Relaxed point defects in LiBiO3 (R-3)

Each is one defect in a periodic cell, named by the atoms that it adds and removes. Nearby atoms may have rearranged, and its site needn't be the most stable one. Unless it was free, the lattice is the bulk crystal's, which may come from another functional.

One interstitial Li atom (Bi26Li27O78, charge +1), relaxed in r2SCAN:
131
Lattice="-2.7289 11.0286 4.8209 10.9155 -3.151 4.8209 8.1866 7.8776 -4.8209" pbc="T T T"
Bi 8.19 7.877 -2.622
Bi 8.189 4.728 -2.192
Bi 5.459 9.453 -2.199
Bi 10.917 9.457 -2.205
O 10.138 11.179 -1.289
O 4.608 4.55 -1.191
O 10.062 4.551 -1.235
O 7.418 6.42 -1.227
O 12.863 6.418 -1.228
O 4.382 7.935 -1.232
O 9.841 7.943 -1.232
O 7.313 9.279 -1.235
O 7.12 12.656 -1.239
Li 2.732 1.557 -0.468
Li 5.472 6.313 -0.455
Li 10.912 6.309 -0.468
Li 16.375 6.302 -0.471
Li 8.195 11.012 -0.506
Li 5.467 15.756 -0.467
Li 10.921 12.636 0.069
Li 5.478 3.146 0.47
Li 10.904 3.144 0.495
Li 2.729 7.896 0.47
Li 8.189 7.877 0.471
Li 13.651 7.872 0.47
Li 5.451 12.604 0.468
O 3.606 0.166 1.238
O 1.08 1.518 1.233
O 6.537 1.515 1.232
O 3.519 3.012 1.194
O 8.964 3.037 1.235
O 0.853 4.905 1.19
O 6.33 4.899 1.243
O 11.792 4.889 1.238
O 17.25 4.9 1.234
O 14.722 6.237 1.232
O 3.826 6.268 1.201
O 9.268 6.251 1.241
O 0.779 7.762 1.233
O 6.244 7.76 1.244
O 11.701 7.761 1.231
O 17.145 7.76 1.228
O 3.606 9.628 1.234
O 9.058 9.628 1.238
O 14.501 9.629 1.237
O 6.543 10.984 1.231
O 3.5 12.493 1.232
O 6.331 14.348 1.231
O 3.799 15.703 1.239
O 9.277 15.703 1.239
O 6.24 17.207 1.24
O 12.025 1.537 1.279
O 14.422 3.002 1.286
O 11.924 11.063 1.297
O 9.079 12.508 1.286
O 11.751 14.246 1.294
Bi 2.731 4.727 2.085
Bi 5.46 0 2.199
Bi 8.186 4.728 2.203
Bi 13.646 4.723 2.207
Bi 10.912 9.442 2.193
Bi 5.458 9.452 2.197
Bi 16.374 9.452 2.193
Bi 2.728 14.183 2.208
Bi 8.182 14.19 2.191
Li 10.922 12.584 2.409
Bi 8.191 1.574 2.619
Bi 0.004 6.3 2.613
Bi 5.456 6.3 2.629
Bi 10.917 6.302 2.627
Bi 2.732 11.032 2.623
Bi 8.175 11.028 2.619
Bi 13.652 11.019 2.632
Bi 10.922 15.765 2.631
Bi 13.646 1.574 2.734
O 4.349 4.768 3.543
O 1.883 6.114 3.534
O 10.082 10.969 3.521
O 12.755 12.704 3.532
O 9.909 14.148 3.531
O 10.134 -1.459 3.579
O 12.551 0.034 3.621
O 7.109 0.052 3.583
O 4.583 1.413 3.586
O 10.047 1.402 3.58
O 7.413 3.265 3.587
O 12.86 3.289 3.628
O 9.839 4.786 3.592
O 7.308 6.123 3.599
O 12.771 6.137 3.587
O -0.767 7.988 3.59
O 4.678 7.993 3.596
O 10.133 8.011 3.588
O 15.594 8.001 3.582
O 1.653 9.512 3.588
O 7.117 9.506 3.588
O 12.558 9.506 3.586
O -0.874 10.853 3.59
O 4.593 10.856 3.584
O 15.504 10.86 3.592
O 1.953 12.721 3.589
O 7.411 12.728 3.575
O 4.389 14.233 3.588
O 15.289 14.223 3.588
O 12.778 15.578 3.583
Li 5.473 3.163 4.327
Li 2.708 7.889 4.329
Li 10.9 3.155 4.351
Li 8.187 7.873 4.355
Li 13.645 7.877 4.353
Li 5.462 12.602 4.354
Li 10.883 12.622 4.75
Li 10.905 -0.011 5.276
Li 8.187 4.729 5.289
Li 10.946 9.441 5.321
Li 0.004 9.454 5.291
Li 5.46 9.458 5.288
Li 13.639 14.197 5.32
O 8.973 9.338 6.05
O 6.341 11.208 6.045
O 9.258 3.099 6.055
O 6.235 4.601 6.065
O 9.056 6.475 6.06
O 6.532 7.825 6.053
O 11.995 7.819 6.056
O 3.515 9.321 6.058
O 11.765 11.217 6.108
Bi 5.471 6.303 7.019
Bi 10.917 6.3 7.022
Bi 8.193 11.029 7.014
Bi 8.189 7.878 7.447

Li in place of one Bi atom (Bi25Li27O78, charge -4), loosely relaxed in r2SCAN:
130
Lattice="-2.7289 11.0286 4.8209 10.9155 -3.151 4.8209 8.1866 7.8776 -4.8209" pbc="T T T"
Li 8.184 7.868 -3.333
Bi 8.183 5.037 -2.201
Bi 5.733 9.292 -2.201
Bi 10.641 9.284 -2.199
O 4.582 4.554 -1.222
O 10.052 4.59 -1.223
O 12.862 6.409 -1.223
O 4.412 7.9 -1.22
O 10.101 11.126 -1.22
O 7.116 12.651 -1.223
O 7.256 6.413 -1.088
O 9.916 7.791 -1.089
O 7.392 9.409 -1.09
Li 5.462 6.262 -0.483
Li 10.942 6.312 -0.486
Li 8.159 11.036 -0.484
Li 2.623 1.62 -0.289
Li 16.392 6.193 -0.293
Li 5.554 15.812 -0.287
Li 8.185 7.871 -0.198
Li 10.934 3.18 0.43
Li 2.75 7.84 0.433
Li 10.883 12.602 0.433
Li 5.382 3.14 0.486
Li 13.678 7.816 0.485
Li 5.485 12.661 0.48
O 1.1 1.524 1.11
O 17.223 4.913 1.106
O 6.228 17.179 1.104
O 3.567 0.123 1.187
O 6.513 1.528 1.218
O 12.006 1.516 1.199
O 8.947 3.029 1.224
O 14.437 3.037 1.206
O 0.87 4.874 1.205
O 9.304 6.196 1.245
O 0.765 7.743 1.198
O 6.172 7.744 1.245
O 17.206 7.746 1.185
O 3.608 9.634 1.226
O 14.517 9.598 1.219
O 9.081 9.684 1.243
O 12.003 10.957 1.226
O 3.524 12.492 1.216
O 11.784 14.36 1.198
O 3.784 15.747 1.185
O 9.252 15.708 1.204
O 3.525 2.972 1.261
O 6.265 4.848 1.301
O 11.837 4.871 1.271
O 3.757 6.213 1.271
O 14.755 6.291 1.268
O 11.767 7.726 1.303
O 6.522 11.049 1.303
O 8.961 12.536 1.268
O 6.274 14.358 1.262
Bi 5.368 0.045 2.205
Bi 2.721 4.619 2.198
Bi 8.158 4.731 2.184
Bi 13.735 4.769 2.201
Bi 16.375 9.345 2.204
Bi 10.921 9.424 2.186
Bi 5.476 9.466 2.187
Bi 2.817 14.228 2.204
Bi 8.105 14.232 2.196
Bi 8.158 1.561 2.599
Bi 13.676 1.583 2.591
Bi -0.006 6.263 2.59
Bi 5.411 6.304 2.642
Bi 10.933 6.258 2.643
Bi 13.667 11.006 2.602
Bi 2.733 11.052 2.602
Bi 8.212 11.062 2.641
Bi 10.891 15.77 2.591
O 12.574 0.078 3.55
O 4.454 1.409 3.534
O 10.035 1.437 3.531
O 15.652 7.872 3.535
O 1.686 9.488 3.532
O 12.837 12.694 3.532
O 4.457 14.334 3.53
O 10.143 -1.454 3.555
O 7.061 0.077 3.577
O 7.388 3.261 3.575
O 12.888 3.271 3.559
O 4.357 4.78 3.628
O 9.815 4.75 3.603
O 1.848 6.1 3.557
O 7.295 6.142 3.579
O 12.778 6.105 3.632
O -0.76 7.968 3.552
O 4.664 8.023 3.605
O 10.13 7.97 3.58
O 7.131 9.51 3.58
O 12.579 9.489 3.577
O -0.87 10.844 3.554
O 10.076 10.849 3.603
O 15.503 10.795 3.579
O 4.59 10.869 3.578
O 1.999 12.747 3.579
O 7.422 12.737 3.629
O 9.822 14.245 3.556
O 15.289 14.231 3.551
O 12.744 15.57 3.552
Li 5.349 3.079 4.289
Li 10.937 3.125 4.329
Li 13.751 7.814 4.289
Li 2.693 7.865 4.335
Li 8.186 7.874 4.324
Li 10.921 12.631 4.331
Li 5.454 12.727 4.283
Li 8.191 4.675 5.28
Li 5.412 9.467 5.283
Li 10.956 9.477 5.287
Li 10.945 -0.128 5.378
Li -0.123 9.485 5.38
Li 13.727 14.26 5.379
O 6.254 4.609 6.049
O 9.059 6.463 6.037
O 6.526 7.825 6.038
O 8.972 9.337 6.036
O 6.326 11.18 6.049
O 9.234 3.045 6.062
O 11.978 7.83 6.052
O 3.485 9.378 6.064
O 11.84 11.193 6.063
Bi 5.444 6.295 7.007
Bi 10.922 6.284 7.01
Bi 8.191 11.039 7.008
Bi 8.186 7.876 7.427
